Relaxed structures from a DFT study of an O vacancy holding one H in amorphous In-Zn oxide (In:Zn = 1:3)

They can include metastable forms and reference structures, such as a clean host or a free molecule. Learned potentials proposed many of the starting structures, and made any amorphous part.

A periodic cell (HIn18O80Zn54, charge +1), relaxed in r2SCAN:
153
Lattice="12.3941 0 0 0 12.3941 0 0 0 12.3941" pbc="T T T"
Zn 8.076 9.951 0.075
Zn 9.23 0.704 0.377
Zn 10.482 7.463 0.392
O 10.004 9.316 0.424
Zn 1.339 8.331 0.46
O 8.792 2.796 0.719
Zn 8.934 4.776 0.661
O 0.706 4.724 0.842
Zn 1.554 11.963 0.923
O 0.618 1.395 1.139
O 8.174 11.644 1.082
O 6.982 5.016 1.254
O 12.239 11.077 1.301
O 4.775 11.453 1.264
Zn 6.482 12.325 1.43
O 5.714 1.769 1.468
O 12.147 7.724 1.512
O 7.062 9.007 1.468
O 10.106 5.892 1.62
In 6.519 7.057 1.554
O 3.269 4.527 1.681
Zn 3.026 6.645 1.933
In 1.444 3.108 2.025
Zn 7.127 3.145 2.042
O 2.51 8.752 1.981
Zn 3.96 0.861 2.074
O 10.086 0.852 2.297
Zn 10.264 2.739 2.319
In 11.294 9.543 2.252
In 12.19 5.772 2.438
Zn 3.627 10.274 2.362
Zn 11.905 0.277 2.476
O 2.554 11.914 2.629
O 4.851 6.698 2.751
Zn 4.714 4.66 2.941
O 11.935 3.537 2.961
Zn 8.107 9.116 3.025
O 2.814 2.065 3.177
Zn 8.875 12.061 3.199
O 8.799 3.534 3.356
O 1.621 6.317 3.37
O 7.891 7.123 3.353
O 9.679 10.182 3.423
O 6.874 0.088 3.505
In 9.19 5.552 3.569
Zn 1.627 8.322 3.669
O 6.002 3.439 3.794
O 4.613 9.785 4.011
O 12.268 9.028 4.14
Zn 6.073 10.908 4.123
O 11.114 5.774 4.338
O 12.359 0.158 4.362
Zn 2.036 0.392 4.37
Zn 6.358 1.679 4.389
Zn 4.782 7.784 4.363
Zn 3.296 3.15 4.681
O 7.414 9.709 4.847
Zn 11.917 3.924 4.898
O 4.126 4.869 4.928
O 2.944 8.002 5.148
Zn 0.231 10.687 5.1
Zn 8.817 3.097 5.246
Zn 11.438 7.524 5.23
Zn 7.797 7.192 5.316
O 1.43 3.921 5.362
In 2.258 5.917 5.397
O 9.138 12.263 5.352
Zn 6.001 4.519 5.551
O 7.997 5.128 5.64
Zn 3.435 9.836 5.628
In 9.418 10.115 5.605
O 2.067 11.131 5.617
O 3.147 1.604 5.847
O 9.592 7.928 5.815
O 10.625 2.816 5.883
O 7.367 2.119 6.02
O 5.957 7.403 5.957
In 11.046 0.643 6.117
O 0.529 6.939 6.323
Zn 7.503 0.025 6.381
O 11.214 10.788 6.5
Zn 6.636 9.137 6.606
In 1.653 2.607 7.049
O 4.975 10.059 7.029
H 5.254 11.002 6.957
In 4.625 0.743 7.091
O 0.577 0.857 7.067
O 3.083 6.23 7.37
Zn 4.979 6.593 7.513
Zn 1.81 7.891 7.539
O 8.253 9.659 7.485
Zn 1.802 11.564 7.495
O 5.967 4.845 7.616
In 8.083 5.173 7.78
Zn 11.875 6.286 7.841
Zn 9.351 8.065 7.84
Zn 10.592 3.301 7.859
Zn 7.533 1.976 7.986
O 0.232 3.915 8.005
O 10.24 5.332 8.164
O 2.454 9.532 8.22
O 10.53 1.258 8.292
O 7.607 12.321 8.349
Zn 11.304 10.13 8.377
O 3.224 0.043 8.545
O 5.661 1.905 8.531
O 11.11 8.189 8.54
O 3.015 3.2 8.572
O 8.618 3.341 8.677
Zn 4.308 9.479 8.796
Zn 12.254 0.579 8.915
In 2.145 5.152 8.938
O 8.157 6.951 8.949
O 0.458 11.155 8.953
O 1.008 6.894 9.071
O 5.228 7.78 9.07
In 4.982 3.754 9.207
Zn 8.218 10.558 9.22
Zn 9.754 0.268 9.833
Zn 0.056 3.211 9.784
O 10.09 10.722 9.789
Zn 6.524 0.528 9.918
Zn 9.68 6.079 9.96
Zn 6.946 7.971 10.126
Zn 12.158 7.83 10.194
In 1.842 10.278 10.217
In 2.925 1.158 10.325
O 0.826 1.512 10.28
O 3.92 5.341 10.273
O 1.142 4.558 10.663
O 7.319 9.743 10.697
O 8.221 1.034 10.824
In 8.739 3.026 10.837
O 3.837 9.54 10.757
O 6.261 3.427 10.89
In 4.172 7.393 10.938
O 4.997 0.436 10.999
O 10.959 3.203 11.111
O 8.533 5.091 11.178
O 11.061 6.544 11.199
O 0.418 9.242 11.361
O 10.746 0.175 11.622
Zn 6.556 5.135 11.643
O 2.403 11.797 11.586
O 3.368 2.648 11.729
Zn 11.896 4.873 11.738
Zn 11.077 10.618 11.696
O 6.077 6.995 11.769
Zn 4.365 11.154 11.806
Zn 12.022 1.564 11.896
Zn 5.238 2.18 12.041
In 2.706 4.649 12.031
O 2.702 6.878 12.332

A periodic cell (HIn18O80Zn54, charge +1), relaxed in HSE06:
153
Lattice="12.3941 0 0 0 12.3941 0 0 0 12.3941" pbc="T T T"
Zn 8.073 9.943 0.084
Zn 9.224 0.701 0.38
Zn 10.503 7.464 0.388
O 10.017 9.316 0.423
Zn 1.346 8.326 0.463
O 8.806 2.803 0.72
Zn 8.922 4.778 0.656
O 0.71 4.724 0.844
Zn 1.554 11.96 0.939
O 0.62 1.398 1.135
O 8.159 11.647 1.076
O 6.984 5.019 1.25
O 12.247 11.079 1.33
O 4.778 11.437 1.262
Zn 6.469 12.328 1.448
O 5.703 1.777 1.462
O 12.15 7.725 1.523
O 7.086 8.968 1.469
O 10.117 5.884 1.605
In 6.512 7.044 1.553
O 3.275 4.523 1.658
Zn 3.03 6.638 1.929
In 1.433 3.108 2.01
O 2.515 8.758 1.981
Zn 3.963 0.881 2.087
Zn 7.119 3.151 2.051
In 11.296 9.547 2.244
O 10.081 0.853 2.303
Zn 10.253 2.738 2.322
In 12.2 5.771 2.431
Zn 3.636 10.28 2.377
Zn 11.9 0.284 2.48
O 2.576 11.936 2.637
O 4.857 6.697 2.748
Zn 4.7 4.658 2.949
O 11.939 3.542 2.95
Zn 8.109 9.091 3.038
O 2.797 2.095 3.168
Zn 8.873 12.049 3.194
O 8.799 3.557 3.358
O 1.622 6.309 3.369
O 7.894 7.095 3.357
O 9.683 10.165 3.417
O 6.872 0.098 3.51
In 9.211 5.558 3.54
Zn 1.624 8.313 3.657
O 5.994 3.429 3.806
O 4.62 9.793 4.024
O 12.269 9.036 4.125
Zn 6.072 10.929 4.165
O 11.115 5.781 4.312
O 12.36 0.164 4.367
Zn 2.032 0.393 4.383
Zn 6.349 1.673 4.431
Zn 4.779 7.788 4.364
Zn 3.255 3.16 4.692
O 7.423 9.72 4.842
Zn 11.918 3.921 4.885
O 4.113 4.873 4.923
O 2.941 8.003 5.141
Zn 0.229 10.691 5.096
Zn 11.441 7.531 5.21
Zn 8.819 3.123 5.252
Zn 7.804 7.159 5.316
O 1.422 3.941 5.387
In 2.255 5.928 5.399
O 9.165 12.247 5.353
Zn 5.99 4.527 5.552
Zn 3.436 9.836 5.629
In 9.426 10.106 5.594
O 2.063 11.124 5.627
O 7.993 5.117 5.666
O 9.591 7.93 5.805
O 3.129 1.613 5.853
O 10.629 2.807 5.871
O 7.4 2.099 6.031
O 5.969 7.403 5.957
In 11.054 0.642 6.117
O 0.523 6.941 6.312
Zn 7.568 0.032 6.419
O 11.211 10.783 6.491
Zn 6.639 9.144 6.59
O 4.978 10.054 7.04
H 5.242 10.993 6.976
In 4.614 0.754 7.084
O 0.577 0.866 7.062
In 1.642 2.615 7.056
O 3.081 6.249 7.364
Zn 4.982 6.593 7.517
Zn 1.803 7.888 7.537
O 8.26 9.661 7.471
Zn 1.806 11.572 7.503
O 5.965 4.841 7.628
Zn 10.603 3.299 7.848
In 8.076 5.164 7.793
Zn 11.868 6.291 7.832
Zn 9.349 8.057 7.829
Zn 7.506 2.006 7.997
O 0.214 3.891 8.018
O 10.229 5.339 8.151
O 2.449 9.527 8.237
O 10.541 1.25 8.287
Zn 11.303 10.138 8.37
O 7.616 12.335 8.376
O 3.219 0.078 8.541
O 5.639 1.913 8.525
O 3.01 3.263 8.523
O 11.103 8.197 8.537
O 8.625 3.347 8.685
Zn 4.3 9.459 8.802
Zn 12.264 0.575 8.908
In 2.152 5.174 8.936
O 8.153 6.942 8.94
O 0.466 11.149 8.959
O 0.994 6.883 9.056
O 5.221 7.77 9.084
In 4.959 3.756 9.203
Zn 8.218 10.544 9.214
Zn 9.731 0.276 9.819
Zn 0.11 3.205 9.803
O 10.087 10.735 9.778
Zn 6.519 0.56 9.927
Zn 9.679 6.07 9.949
Zn 6.94 7.958 10.13
Zn 12.151 7.825 10.184
In 1.838 10.264 10.22
O 0.84 1.494 10.28
O 3.909 5.351 10.271
In 2.925 1.117 10.352
O 1.159 4.579 10.663
O 7.333 9.725 10.695
O 8.22 1.07 10.824
In 8.792 3.03 10.838
O 3.824 9.521 10.763
O 6.219 3.436 10.875
In 4.176 7.388 10.95
O 4.988 0.426 11.002
O 10.98 3.207 11.107
O 8.534 5.074 11.169
O 11.055 6.543 11.191
O 0.428 9.227 11.352
O 10.733 0.175 11.619
Zn 6.56 5.123 11.641
O 2.398 11.773 11.591
O 3.355 2.649 11.695
Zn 11.91 4.88 11.731
Zn 11.048 10.617 11.67
O 6.068 6.983 11.776
Zn 4.363 11.138 11.81
Zn 12.025 1.545 11.886
Zn 5.222 2.185 12.034
In 2.715 4.649 12.023
O 2.712 6.874 12.333

A periodic cell (HIn18O80Zn54, charge +1), relaxed in r2SCAN:
153
Lattice="12.3941 0 0 0 12.3941 0 0 0 12.3941" pbc="T T T"
Zn 8.081 9.951 0.118
Zn 9.228 0.736 0.438
Zn 10.463 7.435 0.396
O 10.004 9.297 0.449
Zn 1.346 8.345 0.483
O 8.806 2.737 0.686
Zn 8.893 4.708 0.703
O 0.709 4.703 0.806
Zn 1.598 11.929 0.94
O 0.673 1.396 1.088
O 8.182 11.659 1.073
O 6.941 4.963 1.299
O 12.26 11.039 1.263
O 4.807 11.433 1.272
O 5.698 1.765 1.456
O 12.142 7.717 1.494
O 7.022 9.004 1.471
Zn 6.499 12.317 1.517
O 3.314 4.486 1.591
O 10.091 5.863 1.611
In 6.51 7.038 1.569
Zn 3.067 6.645 1.921
In 1.45 3.115 2.042
O 2.545 8.764 1.984
Zn 4.008 0.845 2.131
Zn 7.073 3.085 2.18
Zn 10.267 2.761 2.291
In 11.28 9.534 2.261
Zn 11.928 0.264 2.396
O 10.12 0.868 2.363
In 12.197 5.777 2.412
Zn 3.691 10.261 2.402
O 2.593 11.902 2.632
O 4.858 6.664 2.79
O 11.941 3.546 2.938
Zn 4.724 4.575 2.923
Zn 8.106 9.17 2.992
O 2.86 2.099 3.136
O 8.79 3.575 3.302
O 1.649 6.315 3.333
O 7.897 7.163 3.325
Zn 8.879 12.12 3.282
O 9.676 10.22 3.434
O 6.925 0.113 3.556
In 9.18 5.6 3.593
Zn 1.68 8.332 3.675
O 5.969 3.256 3.911
O 12.283 8.989 4.093
O 4.669 9.798 4.052
Zn 6.13 10.936 4.196
O 0.061 0.073 4.26
O 11.123 5.783 4.315
Zn 2.09 0.343 4.37
Zn 4.778 7.796 4.39
Zn 3.349 3.083 4.72
Zn 6.182 1.443 4.82
Zn 11.92 3.965 4.882
O 4.122 4.847 4.883
O 7.439 9.653 4.868
Zn 0.3 10.592 5.096
Zn 8.817 3.092 5.151
Zn 11.441 7.533 5.208
O 2.948 8.05 5.18
O 1.426 3.942 5.327
Zn 7.743 7.376 5.273
In 2.282 5.917 5.363
O 9.278 12.296 5.409
Zn 6 4.558 5.473
O 7.974 5.177 5.571
In 9.409 10.14 5.628
O 2.098 11.076 5.626
O 2.983 1.523 5.804
O 10.639 2.792 5.81
O 9.602 7.93 5.803
Zn 3.591 9.887 5.756
In 11.206 0.632 5.89
O 5.946 7.476 6.024
O 7.584 2.04 6.129
O 0.539 6.947 6.294
O 11.274 10.71 6.466
Zn 6.515 9.32 6.653
In 4.561 0.552 6.958
In 1.577 2.604 6.996
Zn 8.582 0.606 7.107
O 0.507 0.837 7.083
O 5.041 10.472 7.091
O 3.111 6.261 7.326
Zn 5.012 6.544 7.542
Zn 1.863 7.919 7.456
O 8.253 9.652 7.498
Zn 1.765 11.52 7.486
O 6.014 4.7 7.604
In 8.124 5.294 7.695
Zn 6.923 2.749 7.77
Zn 10.508 3.313 7.772
Zn 11.848 6.375 7.81
Zn 9.343 8.057 7.809
O 0.077 3.807 7.947
H 6.723 11.552 7.853
O 10.235 5.39 8.134
O 10.276 1.057 8.177
O 2.492 9.534 8.207
Zn 11.331 10.105 8.349
O 2.92 3.338 8.406
O 7.378 12.044 8.381
O 3.174 0.048 8.488
O 5.484 1.834 8.546
O 8.572 3.383 8.585
O 11.08 8.19 8.563
Zn 4.399 9.578 8.703
Zn 12.129 0.539 8.861
In 2.113 5.226 8.883
O 1.003 6.955 9.023
O 8.16 6.968 8.971
O 5.235 7.804 9.048
O 0.453 11.145 8.965
Zn 8.308 10.345 9.323
In 4.727 3.627 9.441
Zn 0.071 3.184 9.741
O 10.14 10.684 9.821
Zn 6.483 0.669 9.891
Zn 9.783 0.197 9.958
Zn 9.664 6.065 9.968
O 0.779 1.451 10.22
O 3.858 5.425 10.236
Zn 12.151 7.821 10.206
Zn 6.917 7.91 10.16
In 1.867 10.234 10.19
In 2.89 1.044 10.299
O 1.109 4.57 10.605
O 8.206 1.029 10.704
O 3.877 9.567 10.708
In 8.711 3.025 10.759
O 7.322 9.659 10.766
O 6.307 3.386 10.875
In 4.166 7.443 10.915
O 4.967 0.416 11.002
O 10.947 3.168 11.056
O 8.537 5.073 11.207
O 11.059 6.529 11.195
O 3.543 2.807 11.275
O 0.435 9.233 11.359
O 2.405 11.761 11.587
O 10.738 0.161 11.693
Zn 11.865 4.835 11.711
Zn 6.556 5.091 11.673
O 6.043 6.943 11.787
Zn 11.148 10.594 11.759
Zn 4.404 11.121 11.82
Zn 12.025 1.566 11.873
Zn 5.249 2.135 12.045
In 2.662 4.705 11.989
O 2.705 6.907 12.332

A periodic cell (HIn18O80Zn54, charge +1), relaxed in HSE06:
153
Lattice="12.3941 0 0 0 12.3941 0 0 0 12.3941" pbc="T T T"
Zn 8.079 9.941 0.122
Zn 10.482 7.43 0.397
Zn 9.224 0.733 0.451
Zn 1.35 8.342 0.489
O 10.015 9.292 0.46
O 8.836 2.739 0.675
Zn 8.891 4.705 0.692
O 0.708 4.7 0.807
Zn 1.594 11.929 0.95
O 0.665 1.394 1.084
O 8.166 11.66 1.063
O 6.953 4.968 1.292
O 12.262 11.033 1.278
O 4.802 11.426 1.265
O 5.692 1.766 1.46
O 12.145 7.715 1.506
O 7.041 8.974 1.472
Zn 6.487 12.307 1.539
O 3.314 4.489 1.57
O 10.105 5.847 1.6
In 6.514 7.028 1.57
Zn 3.072 6.65 1.921
In 1.433 3.11 2.023
O 2.549 8.771 1.984
Zn 4.006 0.866 2.148
Zn 7.064 3.1 2.189
Zn 10.263 2.757 2.294
In 11.281 9.535 2.26
Zn 11.92 0.262 2.397
O 10.114 0.865 2.373
In 12.206 5.775 2.407
Zn 3.696 10.271 2.413
O 2.605 11.926 2.639
O 4.867 6.669 2.782
O 11.948 3.548 2.932
Zn 4.697 4.581 2.932
Zn 8.111 9.154 3.001
O 2.846 2.135 3.123
O 8.793 3.584 3.3
O 1.649 6.309 3.332
O 7.912 7.143 3.317
Zn 8.878 12.111 3.29
O 9.683 10.211 3.436
O 6.923 0.109 3.567
In 9.197 5.595 3.571
Zn 1.679 8.324 3.669
O 5.97 3.274 3.913
O 12.287 8.997 4.081
O 4.671 9.807 4.059
O 0.05 0.074 4.264
O 11.126 5.79 4.292
Zn 6.13 10.946 4.255
Zn 2.077 0.337 4.387
Zn 4.779 7.803 4.39
Zn 3.29 3.103 4.729
Zn 6.197 1.455 4.829
Zn 11.919 3.967 4.873
O 4.104 4.854 4.875
O 7.449 9.652 4.868
Zn 0.288 10.596 5.099
Zn 8.818 3.119 5.16
Zn 11.445 7.539 5.189
O 2.949 8.046 5.175
Zn 7.761 7.362 5.261
O 1.414 3.965 5.36
In 2.279 5.929 5.368
O 9.286 12.288 5.424
Zn 5.997 4.567 5.466
O 8.011 5.179 5.562
In 9.409 10.138 5.629
O 2.088 11.065 5.637
O 2.95 1.539 5.81
O 10.642 2.784 5.802
O 9.609 7.938 5.798
Zn 3.594 9.891 5.756
In 11.202 0.631 5.886
O 5.963 7.462 6.013
O 7.594 2.055 6.142
O 0.538 6.953 6.285
O 11.264 10.707 6.464
Zn 6.529 9.299 6.658
In 4.548 0.594 6.947
In 1.559 2.61 7.01
Zn 8.584 0.617 7.114
O 0.496 0.843 7.071
O 5.044 10.428 7.093
O 3.114 6.273 7.326
Zn 5.022 6.536 7.539
Zn 1.861 7.916 7.458
O 8.266 9.647 7.493
Zn 1.773 11.522 7.496
O 6.044 4.714 7.556
In 8.143 5.292 7.677
Zn 6.904 2.786 7.765
Zn 10.509 3.298 7.772
Zn 11.851 6.381 7.805
Zn 9.354 8.051 7.803
H 6.712 11.566 7.85
O 0.061 3.778 7.962
O 10.236 5.397 8.12
O 10.28 1.057 8.191
O 2.482 9.529 8.229
O 2.913 3.377 8.385
Zn 11.329 10.119 8.352
O 7.369 12.044 8.379
O 3.175 0.084 8.475
O 5.474 1.859 8.547
O 8.571 3.397 8.586
O 11.088 8.2 8.561
Zn 4.39 9.552 8.704
Zn 12.14 0.536 8.85
In 2.136 5.249 8.89
O 0.998 6.942 9.014
O 8.161 6.956 8.95
O 0.463 11.144 8.973
O 5.227 7.783 9.063
Zn 8.307 10.344 9.316
In 4.681 3.59 9.483
Zn 0.119 3.188 9.76
O 10.135 10.696 9.82
Zn 6.476 0.688 9.878
Zn 9.768 0.202 9.968
Zn 9.662 6.052 9.954
O 0.79 1.442 10.217
O 3.86 5.417 10.248
Zn 12.147 7.814 10.199
Zn 6.918 7.892 10.154
In 1.862 10.218 10.195
In 2.885 1.008 10.314
O 1.128 4.593 10.608
O 8.197 1.057 10.692
O 3.865 9.547 10.716
In 8.738 3.026 10.752
O 7.344 9.634 10.76
O 6.275 3.386 10.877
In 4.178 7.437 10.929
O 4.96 0.41 10.994
O 10.961 3.174 11.046
O 8.536 5.056 11.193
O 11.049 6.528 11.188
O 3.516 2.785 11.271
O 0.444 9.22 11.354
O 2.399 11.74 11.587
O 10.73 0.16 11.699
Zn 11.871 4.841 11.704
Zn 6.562 5.083 11.671
O 6.04 6.934 11.792
Zn 11.134 10.593 11.76
Zn 4.403 11.111 11.818
Zn 12.022 1.556 11.859
Zn 5.241 2.123 12.046
In 2.663 4.712 11.992
O 2.715 6.906 12.329
